Relaxed structures from a DFT study of an adlayer of SiH on Sc/Si-terminated ScSi(010) (axes c < a < b)

They can include metastable forms and reference structures, such as a clean host or a free molecule. Learned potentials proposed many of the starting structures, and made any amorphous part.

A slab (HSc32Si33), relaxed in rev-vdW-DF2 with the first 32 atoms held:
66
Lattice="10.8048 0 0 -0.896 10.7675 0 0 0 25" pbc="T T F"
Sc 0.619 0.673 6
Sc 6.022 0.673 6
Sc 3.096 3.365 6
Sc 8.499 3.365 6
Sc 0.171 6.057 6
Sc 5.574 6.057 6
Sc 2.648 8.749 6
Sc 8.051 8.749 6
Si 3.321 0.673 6.562
Si 8.723 0.673 6.562
Si 0.395 3.365 6.562
Si 5.798 3.365 6.562
Si 2.873 6.057 6.562
Si 8.275 6.057 6.562
Si -0.053 8.749 6.562
Si 5.35 8.749 6.562
Si 4.559 2.019 8.182
Si 9.961 2.019 8.182
Si 1.634 4.711 8.182
Si 7.036 4.711 8.182
Si 4.111 7.403 8.182
Si 9.514 7.403 8.182
Si 1.186 10.095 8.182
Si 6.588 10.095 8.182
Sc 1.858 2.019 8.744
Sc 7.26 2.019 8.744
Sc 4.335 4.711 8.744
Sc 9.738 4.711 8.744
Sc 1.41 7.403 8.744
Sc 6.812 7.403 8.744
Sc 3.887 10.095 8.744
Sc 9.289 10.095 8.744
Sc 4.547 2.03 10.915
Sc 9.996 2.017 10.944
Sc 1.649 4.697 10.947
Sc 7.037 4.749 10.942
Sc 4.116 7.368 10.944
Sc 9.504 7.412 10.947
Sc 1.148 10.091 10.942
Sc 6.598 10.085 10.918
Si 7.305 2.073 11.438
Si 3.837 10.046 11.439
Si 1.872 2.003 11.539
Si 4.352 4.698 11.539
Si 9.743 4.71 11.49
Si 1.411 7.397 11.49
Si 6.799 7.416 11.534
Si 9.275 10.107 11.534
Si 6.009 0.685 12.808
Si 8.519 3.377 13.142
Si 2.639 8.728 13.143
Si 0.607 0.671 13.205
Si 3.119 3.345 13.193
Si 0.176 6.053 13.158
Si 5.575 6.069 13.205
Si 8.042 8.757 13.176
Sc 0.401 3.366 13.591
Sc 2.872 6.051 13.591
Sc 8.283 6.057 13.586
Sc -0.053 8.74 13.586
Sc 3.412 0.631 13.665
Sc 8.594 0.679 13.668
Sc 5.847 3.276 13.665
Sc 5.334 8.877 13.668
Si 5.882 0.801 15.123
H 6.178 10.462 15.147

A slab (HSc32Si33), relaxed in rev-vdW-DF2 with the first 32 atoms held:
66
Lattice="10.8048 0 0 -0.896 10.7675 0 0 0 25" pbc="T T F"
Sc 0.619 0.673 6
Sc 6.022 0.673 6
Sc 3.096 3.365 6
Sc 8.499 3.365 6
Sc 0.171 6.057 6
Sc 5.574 6.057 6
Sc 2.648 8.749 6
Sc 8.051 8.749 6
Si 3.321 0.673 6.562
Si 8.723 0.673 6.562
Si 0.395 3.365 6.562
Si 5.798 3.365 6.562
Si 2.873 6.057 6.562
Si 8.275 6.057 6.562
Si -0.053 8.749 6.562
Si 5.35 8.749 6.562
Si 4.559 2.019 8.182
Si 9.961 2.019 8.182
Si 1.634 4.711 8.182
Si 7.036 4.711 8.182
Si 4.111 7.403 8.182
Si 9.514 7.403 8.182
Si 1.186 10.095 8.182
Si 6.588 10.095 8.182
Sc 1.858 2.019 8.744
Sc 7.26 2.019 8.744
Sc 4.335 4.711 8.744
Sc 9.738 4.711 8.744
Sc 1.41 7.403 8.744
Sc 6.812 7.403 8.744
Sc 3.887 10.095 8.744
Sc 9.289 10.095 8.744
Sc 4.533 2.016 10.945
Sc 9.984 2.006 10.911
Sc 7.022 4.732 10.911
Sc 4.114 7.388 10.945
Sc 1.172 10.096 10.945
Sc 6.588 10.068 10.945
Sc 1.667 4.705 10.951
Sc 9.506 7.435 10.951
Si 9.786 4.764 11.435
Si 1.855 2.024 11.535
Si 7.222 1.977 11.452
Si 4.347 4.694 11.532
Si 1.406 7.398 11.501
Si 6.818 7.4 11.535
Si 3.882 10.088 11.485
Si 9.272 10.105 11.532
Si 8.517 3.384 12.8
Si 6.006 0.655 13.141
Si 0.607 0.672 13.171
Si 3.114 3.359 13.208
Si 5.574 6.044 13.17
Si 0.17 6.055 13.16
Si 2.645 8.744 13.157
Si 8.044 8.765 13.208
Sc 3.32 0.662 13.59
Sc 2.866 6.053 13.593
Sc -0.055 8.742 13.593
Sc 5.34 8.747 13.59
Sc 8.701 0.816 13.676
Sc 0.297 3.349 13.662
Sc 5.943 3.354 13.676
Sc 8.268 5.957 13.662
H 7.54 2.323 15.113
Si 8.634 3.511 15.135

A slab (HSc32Si33), relaxed in rev-vdW-DF2 with the first 32 atoms held:
66
Lattice="10.8048 0 0 -0.896 10.7675 0 0 0 25" pbc="T T F"
Sc 0.619 0.673 6
Sc 6.022 0.673 6
Sc 3.096 3.365 6
Sc 8.499 3.365 6
Sc 0.171 6.057 6
Sc 5.574 6.057 6
Sc 2.648 8.749 6
Sc 8.051 8.749 6
Si 3.321 0.673 6.562
Si 8.723 0.673 6.562
Si 0.395 3.365 6.562
Si 5.798 3.365 6.562
Si 2.873 6.057 6.562
Si 8.275 6.057 6.562
Si -0.053 8.749 6.562
Si 5.35 8.749 6.562
Si 4.559 2.019 8.182
Si 9.961 2.019 8.182
Si 1.634 4.711 8.182
Si 7.036 4.711 8.182
Si 4.111 7.403 8.182
Si 9.514 7.403 8.182
Si 1.186 10.095 8.182
Si 6.588 10.095 8.182
Sc 1.858 2.019 8.744
Sc 7.26 2.019 8.744
Sc 4.335 4.711 8.744
Sc 9.738 4.711 8.744
Sc 1.41 7.403 8.744
Sc 6.812 7.403 8.744
Sc 3.887 10.095 8.744
Sc 9.289 10.095 8.744
Sc 4.559 2.046 10.945
Sc 9.976 2.017 10.945
Sc 7.033 4.725 10.945
Sc 4.126 7.382 10.911
Sc 1.164 10.107 10.911
Sc 6.615 10.097 10.945
Sc 1.642 4.678 10.951
Sc 9.481 7.408 10.951
Si 1.362 7.35 11.436
Si 1.875 2.009 11.532
Si 7.266 2.025 11.485
Si 4.329 4.713 11.535
Si 9.742 4.716 11.501
Si 6.801 7.419 11.532
Si 3.925 10.136 11.452
Si 9.293 10.089 11.535
Si 2.631 8.73 12.801
Si 6.038 0.69 13.141
Si 0.631 0.674 13.17
Si 3.104 3.349 13.208
Si 8.503 3.369 13.157
Si 0.173 6.059 13.159
Si 5.574 6.069 13.17
Si 8.034 8.755 13.208
Sc 8.724 0.683 13.59
Sc 0.398 3.372 13.593
Sc 5.808 3.366 13.59
Sc 8.282 6.06 13.593
Sc 3.343 0.53 13.675
Sc 2.881 6.157 13.662
Sc 0.047 8.765 13.662
Sc 5.206 8.759 13.675
Si 2.516 8.605 15.136
H 3.609 9.796 15.108

A slab (H4Sc32Si36), relaxed in rev-vdW-DF2 with the first 32 atoms held:
72
Lattice="10.8048 0 0 -0.896 10.7675 0 0 0 25" pbc="T T F"
Sc 0.619 0.673 6
Sc 6.022 0.673 6
Sc 3.096 3.365 6
Sc 8.499 3.365 6
Sc 0.171 6.057 6
Sc 5.574 6.057 6
Sc 2.648 8.749 6
Sc 8.051 8.749 6
Si 3.321 0.673 6.562
Si 8.723 0.673 6.562
Si 0.395 3.365 6.562
Si 5.798 3.365 6.562
Si 2.873 6.057 6.562
Si 8.275 6.057 6.562
Si -0.053 8.749 6.562
Si 5.35 8.749 6.562
Si 4.559 2.019 8.182
Si 9.961 2.019 8.182
Si 1.634 4.711 8.182
Si 7.036 4.711 8.182
Si 4.111 7.403 8.182
Si 9.514 7.403 8.182
Si 1.186 10.095 8.182
Si 6.588 10.095 8.182
Sc 1.858 2.019 8.744
Sc 7.26 2.019 8.744
Sc 4.335 4.711 8.744
Sc 9.738 4.711 8.744
Sc 1.41 7.403 8.744
Sc 6.812 7.403 8.744
Sc 3.887 10.095 8.744
Sc 9.289 10.095 8.744
Sc 4.579 2.001 10.93
Sc 9.981 2.001 10.93
Sc 1.619 4.724 10.929
Sc 7.022 4.724 10.929
Sc 4.131 7.385 10.93
Sc 9.533 7.385 10.93
Sc 1.172 10.108 10.929
Sc 6.574 10.108 10.929
Si 1.901 2.062 11.494
Si 7.304 2.063 11.494
Si 4.295 4.664 11.494
Si 9.698 4.664 11.494
Si 1.453 7.447 11.494
Si 6.856 7.446 11.494
Si 3.847 10.047 11.494
Si 9.249 10.048 11.494
Si 0.611 0.68 12.893
Si 6.014 0.681 12.893
Si 0.164 6.064 12.893
Si 5.565 6.064 12.893
Si 3.115 3.348 13.181
Si 8.517 3.348 13.181
Si 2.667 8.732 13.181
Si 8.069 8.732 13.181
Sc 3.298 0.638 13.802
Sc 8.7 0.639 13.801
Sc 0.428 3.39 13.802
Sc 5.83 3.391 13.801
Sc 2.85 6.022 13.801
Sc 8.252 6.022 13.802
Sc -0.02 8.774 13.801
Sc 5.382 8.774 13.802
Si 0.465 0.814 15.192
Si 5.868 0.815 15.192
Si 0.017 6.198 15.192
Si 5.419 6.197 15.192
H 1.201 5.109 15.316
H 6.602 5.106 15.315
H 0.751 10.491 15.316
H 6.157 10.493 15.314

A slab (H4Sc32Si36), relaxed in rev-vdW-DF2 with the first 32 atoms held:
72
Lattice="10.8048 0 0 -0.896 10.7675 0 0 0 25" pbc="T T F"
Sc 0.619 0.673 6
Sc 6.022 0.673 6
Sc 3.096 3.365 6
Sc 8.499 3.365 6
Sc 0.171 6.057 6
Sc 5.574 6.057 6
Sc 2.648 8.749 6
Sc 8.051 8.749 6
Si 3.321 0.673 6.562
Si 8.723 0.673 6.562
Si 0.395 3.365 6.562
Si 5.798 3.365 6.562
Si 2.873 6.057 6.562
Si 8.275 6.057 6.562
Si -0.053 8.749 6.562
Si 5.35 8.749 6.562
Si 4.559 2.019 8.182
Si 9.961 2.019 8.182
Si 1.634 4.711 8.182
Si 7.036 4.711 8.182
Si 4.111 7.403 8.182
Si 9.514 7.403 8.182
Si 1.186 10.095 8.182
Si 6.588 10.095 8.182
Sc 1.858 2.019 8.744
Sc 7.26 2.019 8.744
Sc 4.335 4.711 8.744
Sc 9.738 4.711 8.744
Sc 1.41 7.403 8.744
Sc 6.812 7.403 8.744
Sc 3.887 10.095 8.744
Sc 9.289 10.095 8.744
Sc 4.537 2.032 10.929
Sc 9.939 2.032 10.929
Sc 1.645 4.693 10.932
Sc 7.048 4.693 10.932
Sc 4.098 7.42 10.932
Sc 9.501 7.42 10.932
Sc 1.208 10.08 10.929
Sc 6.61 10.08 10.929
Si 1.811 1.978 11.484
Si 7.214 1.978 11.484
Si 4.372 4.76 11.504
Si 9.774 4.76 11.504
Si 1.372 7.353 11.504
Si 6.774 7.353 11.504
Si 3.933 10.135 11.484
Si 9.336 10.135 11.483
Si 3.079 3.363 12.894
Si 8.482 3.363 12.894
Si 2.665 8.749 12.893
Si 8.067 8.749 12.893
Si 0.619 0.673 13.161
Si 6.021 0.673 13.161
Si 0.171 6.056 13.201
Si 5.573 6.056 13.201
Sc 3.32 0.674 13.792
Sc 8.723 0.672 13.792
Sc 0.356 3.333 13.802
Sc 5.758 3.333 13.803
Sc 2.872 6.056 13.809
Sc 8.274 6.056 13.808
Sc -0.013 8.78 13.802
Sc 5.389 8.78 13.803
Si 2.922 3.47 15.195
Si 8.324 3.471 15.195
Si 2.82 8.639 15.194
Si 8.222 8.64 15.195
H 4.097 2.369 15.305
H 9.498 2.373 15.309
H 1.644 9.738 15.305
H 7.047 9.741 15.303

A slab (H4Sc32Si36), relaxed in rev-vdW-DF2 with the first 32 atoms held:
72
Lattice="10.8048 0 0 -0.896 10.7675 0 0 0 25" pbc="T T F"
Sc 0.619 0.673 6
Sc 6.022 0.673 6
Sc 3.096 3.365 6
Sc 8.499 3.365 6
Sc 0.171 6.057 6
Sc 5.574 6.057 6
Sc 2.648 8.749 6
Sc 8.051 8.749 6
Si 3.321 0.673 6.562
Si 8.723 0.673 6.562
Si 0.395 3.365 6.562
Si 5.798 3.365 6.562
Si 2.873 6.057 6.562
Si 8.275 6.057 6.562
Si -0.053 8.749 6.562
Si 5.35 8.749 6.562
Si 4.559 2.019 8.182
Si 9.961 2.019 8.182
Si 1.634 4.711 8.182
Si 7.036 4.711 8.182
Si 4.111 7.403 8.182
Si 9.514 7.403 8.182
Si 1.186 10.095 8.182
Si 6.588 10.095 8.182
Sc 1.858 2.019 8.744
Sc 7.26 2.019 8.744
Sc 4.335 4.711 8.744
Sc 9.738 4.711 8.744
Sc 1.41 7.403 8.744
Sc 6.812 7.403 8.744
Sc 3.887 10.095 8.744
Sc 9.289 10.095 8.744
Sc 4.573 1.996 10.93
Sc 9.974 2.006 10.932
Sc 1.624 4.728 10.931
Sc 7.022 4.723 10.931
Sc 4.13 7.385 10.931
Sc 9.536 7.389 10.931
Sc 1.166 10.112 10.93
Sc 6.57 10.102 10.931
Si 1.895 2.068 11.494
Si 7.3 2.063 11.504
Si 4.301 4.658 11.493
Si 9.696 4.667 11.504
Si 1.451 7.449 11.485
Si 6.86 7.441 11.495
Si 3.843 10.049 11.483
Si 9.243 10.053 11.494
Si 0.602 0.688 12.893
Si 6.012 0.663 12.894
Si 0.179 6.065 12.895
Si 5.575 6.053 12.896
Si 3.107 3.355 13.181
Si 8.507 3.357 13.2
Si 2.658 8.74 13.164
Si 8.061 8.738 13.182
Sc 3.29 0.639 13.8
Sc 8.692 0.639 13.804
Sc 0.425 3.398 13.805
Sc 5.801 3.355 13.806
Sc 2.883 6.053 13.793
Sc 8.285 6.053 13.807
Sc 5.352 8.74 13.794
Sc -0.022 8.783 13.8
Si 0.464 0.813 15.193
Si 5.854 0.771 15.195
Si 5.706 5.927 15.199
Si 0.056 6.213 15.196
H 1.246 5.13 15.314
H 4.52 7.016 15.298
H 6.14 10.445 15.305
H 0.755 10.488 15.305

A slab (H4Sc32Si36), relaxed in rev-vdW-DF2 with the first 32 atoms held:
72
Lattice="10.8048 0 0 -0.896 10.7675 0 0 0 25" pbc="T T F"
Sc 0.619 0.673 6
Sc 6.022 0.673 6
Sc 3.096 3.365 6
Sc 8.499 3.365 6
Sc 0.171 6.057 6
Sc 5.574 6.057 6
Sc 2.648 8.749 6
Sc 8.051 8.749 6
Si 3.321 0.673 6.562
Si 8.723 0.673 6.562
Si 0.395 3.365 6.562
Si 5.798 3.365 6.562
Si 2.873 6.057 6.562
Si 8.275 6.057 6.562
Si -0.053 8.749 6.562
Si 5.35 8.749 6.562
Si 4.559 2.019 8.182
Si 9.961 2.019 8.182
Si 1.634 4.711 8.182
Si 7.036 4.711 8.182
Si 4.111 7.403 8.182
Si 9.514 7.403 8.182
Si 1.186 10.095 8.182
Si 6.588 10.095 8.182
Sc 1.858 2.019 8.744
Sc 7.26 2.019 8.744
Sc 4.335 4.711 8.744
Sc 9.738 4.711 8.744
Sc 1.41 7.403 8.744
Sc 6.812 7.403 8.744
Sc 3.887 10.095 8.744
Sc 9.289 10.095 8.744
Sc 4.556 2.034 10.93
Sc 9.959 2.029 10.919
Sc 1.65 4.687 10.939
Sc 7.048 4.706 10.917
Sc 4.085 7.416 10.93
Sc 9.489 7.411 10.935
Sc 1.2 10.07 10.931
Sc 6.604 10.083 10.93
Si 1.828 1.967 11.498
Si 7.233 1.979 11.511
Si 4.373 4.754 11.482
Si 9.778 4.751 11.503
Si 1.359 7.351 11.503
Si 6.763 7.366 11.489
Si 3.924 10.137 11.491
Si 9.329 10.136 11.49
Si 3.108 3.367 12.895
Si 8.506 3.383 12.889
Si 2.632 8.756 12.895
Si 8.036 8.76 12.892
Si 0.637 0.646 13.176
Si 6.037 0.663 13.174
Si 0.167 6.026 13.202
Si 5.572 6.047 13.159
Sc 3.355 0.7 13.809
Sc 8.758 0.715 13.806
Sc 0.388 3.302 13.807
Sc 5.824 3.363 13.806
Sc 2.892 6.078 13.803
Sc 8.25 6.067 13.8
Sc -0.088 8.706 13.808
Sc 5.317 8.719 13.802
H 7.489 2.419 15.244
Si 2.969 3.507 15.195
Si 8.632 3.535 15.221
Si 2.494 8.885 15.195
Si 7.878 8.901 15.19
H 4.175 2.442 15.317
H 3.68 7.796 15.309
H 9.056 7.811 15.327

A slab (H5Sc32Si37), relaxed in rev-vdW-DF2 with the first 32 atoms held:
74
Lattice="10.8048 0 0 -0.896 10.7675 0 0 0 25" pbc="T T F"
Sc 0.619 0.673 6
Sc 6.022 0.673 6
Sc 3.096 3.365 6
Sc 8.499 3.365 6
Sc 0.171 6.057 6
Sc 5.574 6.057 6
Sc 2.648 8.749 6
Sc 8.051 8.749 6
Si 3.321 0.673 6.562
Si 8.723 0.673 6.562
Si 0.395 3.365 6.562
Si 5.798 3.365 6.562
Si 2.873 6.057 6.562
Si 8.275 6.057 6.562
Si -0.053 8.749 6.562
Si 5.35 8.749 6.562
Si 4.559 2.019 8.182
Si 9.961 2.019 8.182
Si 1.634 4.711 8.182
Si 7.036 4.711 8.182
Si 4.111 7.403 8.182
Si 9.514 7.403 8.182
Si 1.186 10.095 8.182
Si 6.588 10.095 8.182
Sc 1.858 2.019 8.744
Sc 7.26 2.019 8.744
Sc 4.335 4.711 8.744
Sc 9.738 4.711 8.744
Sc 1.41 7.403 8.744
Sc 6.812 7.403 8.744
Sc 3.887 10.095 8.744
Sc 9.289 10.095 8.744
Sc 4.555 2.01 10.923
Sc 1.622 4.702 10.925
Sc 7.015 4.727 10.917
Sc 4.127 7.382 10.919
Sc 9.518 7.41 10.925
Sc 6.598 10.105 10.923
Sc 10.005 1.986 10.996
Sc 1.154 10.132 10.998
Si 1.882 2.042 11.534
Si 7.3 2.07 11.457
Si 4.295 4.673 11.475
Si 9.685 4.676 11.463
Si 1.456 7.445 11.469
Si 6.849 7.447 11.494
Si 3.859 10.037 11.467
Si 9.269 10.066 11.544
Si 6.033 0.672 12.858
Si 0.153 6.068 12.866
Si 5.562 6.054 12.884
Si 3.121 3.382 13.143
Si 8.492 3.374 13.14
Si 0.632 0.68 13.232
Si 2.666 8.732 13.158
Si 8.035 8.725 13.183
Sc 3.476 0.701 13.768
Sc 8.616 0.68 13.753
Sc 5.806 3.366 13.775
Sc 0.407 3.487 13.772
Sc 2.841 6.031 13.787
Sc 8.238 6.021 13.791
Sc -0.033 8.662 13.764
Sc 5.345 8.74 13.791
Si 6.149 0.568 15.169
H 4.962 1.653 15.238
H 1.249 5.118 15.23
Si 0.022 6.165 15.172
Si 5.409 6.157 15.183
H 6.585 5.056 15.284
Si 1.549 1.4 15.481
Si 9.603 10.699 15.485
H 0.814 2.767 15.713
H -0.469 9.331 15.708

A slab (H5Sc32Si37), relaxed in rev-vdW-DF2 with the first 32 atoms held:
74
Lattice="10.8048 0 0 -0.896 10.7675 0 0 0 25" pbc="T T F"
Sc 0.619 0.673 6
Sc 6.022 0.673 6
Sc 3.096 3.365 6
Sc 8.499 3.365 6
Sc 0.171 6.057 6
Sc 5.574 6.057 6
Sc 2.648 8.749 6
Sc 8.051 8.749 6
Si 3.321 0.673 6.562
Si 8.723 0.673 6.562
Si 0.395 3.365 6.562
Si 5.798 3.365 6.562
Si 2.873 6.057 6.562
Si 8.275 6.057 6.562
Si -0.053 8.749 6.562
Si 5.35 8.749 6.562
Si 4.559 2.019 8.182
Si 9.961 2.019 8.182
Si 1.634 4.711 8.182
Si 7.036 4.711 8.182
Si 4.111 7.403 8.182
Si 9.514 7.403 8.182
Si 1.186 10.095 8.182
Si 6.588 10.095 8.182
Sc 1.858 2.019 8.744
Sc 7.26 2.019 8.744
Sc 4.335 4.711 8.744
Sc 9.738 4.711 8.744
Sc 1.41 7.403 8.744
Sc 6.812 7.403 8.744
Sc 3.887 10.095 8.744
Sc 9.289 10.095 8.744
Sc 4.569 2.024 10.922
Sc 9.982 2.001 10.919
Sc 1.643 4.72 10.924
Sc 9.508 7.392 10.924
Sc 1.166 10.112 10.916
Sc 6.58 10.084 10.921
Sc 6.999 4.745 10.995
Sc 4.151 7.366 10.998
Si 1.895 2.062 11.484
Si 7.313 2.057 11.465
Si 4.314 4.685 11.541
Si 9.703 4.657 11.469
Si 6.838 7.424 11.539
Si 1.444 7.454 11.464
Si 3.837 10.056 11.46
Si 9.251 10.052 11.484
Si 0.607 0.684 12.882
Si 6.011 0.679 12.856
Si 0.164 6.067 12.865
Si 2.646 8.749 13.142
Si 3.091 3.331 13.164
Si 8.524 3.342 13.158
Si 5.564 6.066 13.233
Si 8.082 8.76 13.163
Sc 3.29 0.634 13.787
Sc 8.7 0.648 13.786
Sc 5.816 3.249 13.757
Sc 0.421 3.391 13.787
Sc 2.757 6.031 13.772
Sc 8.365 6.041 13.762
Sc -0.019 8.781 13.79
Sc 5.366 8.896 13.765
Si 0.464 0.816 15.181
Si 5.875 0.774 15.165
H 1.198 5.062 15.238
Si 0.052 6.195 15.172
H 6.162 10.449 15.245
H 0.757 10.494 15.292
Si 4.922 5.074 15.489
Si 6.232 7.044 15.478
H 3.504 5.707 15.712
H 7.659 6.44 15.71

A slab (H5Sc32Si37), relaxed in rev-vdW-DF2 with the first 32 atoms held:
74
Lattice="10.8048 0 0 -0.896 10.7675 0 0 0 25" pbc="T T F"
Sc 0.619 0.673 6
Sc 6.022 0.673 6
Sc 3.096 3.365 6
Sc 8.499 3.365 6
Sc 0.171 6.057 6
Sc 5.574 6.057 6
Sc 2.648 8.749 6
Sc 8.051 8.749 6
Si 3.321 0.673 6.562
Si 8.723 0.673 6.562
Si 0.395 3.365 6.562
Si 5.798 3.365 6.562
Si 2.873 6.057 6.562
Si 8.275 6.057 6.562
Si -0.053 8.749 6.562
Si 5.35 8.749 6.562
Si 4.559 2.019 8.182
Si 9.961 2.019 8.182
Si 1.634 4.711 8.182
Si 7.036 4.711 8.182
Si 4.111 7.403 8.182
Si 9.514 7.403 8.182
Si 1.186 10.095 8.182
Si 6.588 10.095 8.182
Sc 1.858 2.019 8.744
Sc 7.26 2.019 8.744
Sc 4.335 4.711 8.744
Sc 9.738 4.711 8.744
Sc 1.41 7.403 8.744
Sc 6.812 7.403 8.744
Sc 3.887 10.095 8.744
Sc 9.289 10.095 8.744
Sc 4.564 2.038 10.911
Sc 9.982 1.996 10.927
Sc 1.634 4.72 10.923
Sc 9.506 7.387 10.924
Sc 1.176 10.114 10.917
Sc 6.591 10.079 10.914
Sc 6.991 4.739 11.004
Sc 4.149 7.376 10.997
Si 1.891 2.061 11.47
Si 7.315 2.055 11.471
Si 4.306 4.698 11.536
Si 9.696 4.653 11.477
Si 6.837 7.421 11.534
Si 1.438 7.452 11.458
Si 9.261 10.047 11.49
Si 3.847 10.065 11.474
Si 6.031 0.689 12.847
Si 0.628 0.68 12.884
Si 0.159 6.068 12.867
Si 3.072 3.338 13.14
Si 2.643 8.753 13.135
Si 8.503 3.327 13.178
Si 5.562 6.073 13.233
Si 8.081 8.749 13.16
Sc 8.72 0.621 13.79
Sc 3.338 0.666 13.785
Sc 5.755 3.237 13.756
Sc 0.411 3.389 13.79
Sc 2.754 6.035 13.77
Sc 8.361 6.032 13.766
Sc -0.017 8.782 13.795
Sc 5.363 8.916 13.776
Si 0.495 0.817 15.182
Si 6.153 0.796 15.184
H 1.205 5.067 15.236
Si 0.05 6.193 15.173
H 4.188 10.373 15.169
H 0.813 10.527 15.297
Si 4.93 5.103 15.484
Si 6.243 7.072 15.481
H 3.514 5.745 15.705
H 7.666 6.457 15.709

A slab (H5Sc32Si37), relaxed in rev-vdW-DF2 with the first 32 atoms held:
74
Lattice="10.8048 0 0 -0.896 10.7675 0 0 0 25" pbc="T T F"
Sc 0.619 0.673 6
Sc 6.022 0.673 6
Sc 3.096 3.365 6
Sc 8.499 3.365 6
Sc 0.171 6.057 6
Sc 5.574 6.057 6
Sc 2.648 8.749 6
Sc 8.051 8.749 6
Si 3.321 0.673 6.562
Si 8.723 0.673 6.562
Si 0.395 3.365 6.562
Si 5.798 3.365 6.562
Si 2.873 6.057 6.562
Si 8.275 6.057 6.562
Si -0.053 8.749 6.562
Si 5.35 8.749 6.562
Si 4.559 2.019 8.182
Si 9.961 2.019 8.182
Si 1.634 4.711 8.182
Si 7.036 4.711 8.182
Si 4.111 7.403 8.182
Si 9.514 7.403 8.182
Si 1.186 10.095 8.182
Si 6.588 10.095 8.182
Sc 1.858 2.019 8.744
Sc 7.26 2.019 8.744
Sc 4.335 4.711 8.744
Sc 9.738 4.711 8.744
Sc 1.41 7.403 8.744
Sc 6.812 7.403 8.744
Sc 3.887 10.095 8.744
Sc 9.289 10.095 8.744
Sc 4.527 2.042 10.937
Sc 9.937 2.002 10.933
Sc 1.641 4.698 10.931
Sc 7.022 4.694 10.936
Sc 4.13 7.428 10.935
Sc 9.509 7.413 10.94
Sc 1.202 10.105 10.934
Sc 6.615 10.075 10.94
Si 9.728 4.705 11.433
Si 1.428 7.402 11.433
Si 1.809 1.986 11.504
Si 7.209 1.979 11.464
Si 4.36 4.763 11.522
Si 6.791 7.355 11.524
Si 3.93 10.142 11.465
Si 9.333 10.123 11.506
Si 3.047 3.394 12.931
Si 8.472 3.354 12.905
Si 0.188 6.042 12.905
Si 8.093 8.725 12.943
Si 2.666 8.768 12.907
Si 6.014 0.679 13.122
Si 0.619 0.661 13.178
Si 5.585 6.057 13.206
Sc 3.327 0.691 13.813
Sc 8.705 0.671 13.811
Sc 5.732 3.328 13.818
Sc 5.4 8.796 13.816
Sc 0.339 3.397 13.868
Sc 8.375 6.043 13.897
Sc 2.816 6.093 13.891
Sc -0.018 8.675 13.87
H 6.858 9.895 15.145
H 4.232 2.269 15.156
Si 8.23 3.414 15.204
Si 0.327 5.902 15.216
Si 2.906 8.711 15.206
Si 3.023 3.387 15.261
H 9.959 7.004 15.294
Si 8.063 8.784 15.276
H 9.426 2.359 15.364
H 1.681 9.726 15.377

A slab (H6Sc32Si38), relaxed in rev-vdW-DF2 with the first 32 atoms held:
76
Lattice="10.8048 0 0 -0.896 10.7675 0 0 0 25" pbc="T T F"
Sc 0.619 0.673 6
Sc 6.022 0.673 6
Sc 3.096 3.365 6
Sc 8.499 3.365 6
Sc 0.171 6.057 6
Sc 5.574 6.057 6
Sc 2.648 8.749 6
Sc 8.051 8.749 6
Si 3.321 0.673 6.562
Si 8.723 0.673 6.562
Si 0.395 3.365 6.562
Si 5.798 3.365 6.562
Si 2.873 6.057 6.562
Si 8.275 6.057 6.562
Si -0.053 8.749 6.562
Si 5.35 8.749 6.562
Si 4.559 2.019 8.182
Si 9.961 2.019 8.182
Si 1.634 4.711 8.182
Si 7.036 4.711 8.182
Si 4.111 7.403 8.182
Si 9.514 7.403 8.182
Si 1.186 10.095 8.182
Si 6.588 10.095 8.182
Sc 1.858 2.019 8.744
Sc 7.26 2.019 8.744
Sc 4.335 4.711 8.744
Sc 9.738 4.711 8.744
Sc 1.41 7.403 8.744
Sc 6.812 7.403 8.744
Sc 3.887 10.095 8.744
Sc 9.289 10.095 8.744
Sc 4.54 2.045 10.906
Sc 1.643 4.694 10.916
Sc 9.497 7.409 10.916
Sc 6.62 10.075 10.906
Sc 10.003 1.978 10.989
Sc 6.99 4.745 10.987
Sc 4.15 7.375 10.982
Sc 1.158 10.133 10.979
Si 7.309 2.068 11.439
Si 9.69 4.662 11.448
Si 1.448 7.447 11.437
Si 3.856 10.057 11.449
Si 1.872 2.038 11.518
Si 4.31 4.707 11.526
Si 6.833 7.419 11.522
Si 9.288 10.066 11.528
Si 6.043 0.69 12.811
Si 0.161 6.064 12.841
Si 8.489 3.347 13.137
Si 3.091 3.362 13.119
Si 2.654 8.744 13.112
Si 8.059 8.734 13.135
Si 0.638 0.681 13.219
Si 5.563 6.079 13.219
Sc 8.614 0.627 13.735
Sc 5.765 3.249 13.737
Sc -0.028 8.664 13.75
Sc 3.489 0.691 13.753
Sc 0.396 3.478 13.762
Sc 2.758 6.039 13.757
Sc 8.36 6.032 13.753
Sc 5.359 8.916 13.759
H 4.162 10.402 15.139
Si 6.147 0.807 15.15
H 1.243 5.071 15.171
Si 0.054 6.163 15.154
Si 1.584 1.409 15.468
Si 4.938 5.111 15.47
Si 6.254 7.082 15.466
Si 9.63 10.713 15.468
H 0.857 2.779 15.697
H 3.524 5.759 15.691
H 7.678 6.468 15.694
H -0.438 9.346 15.692
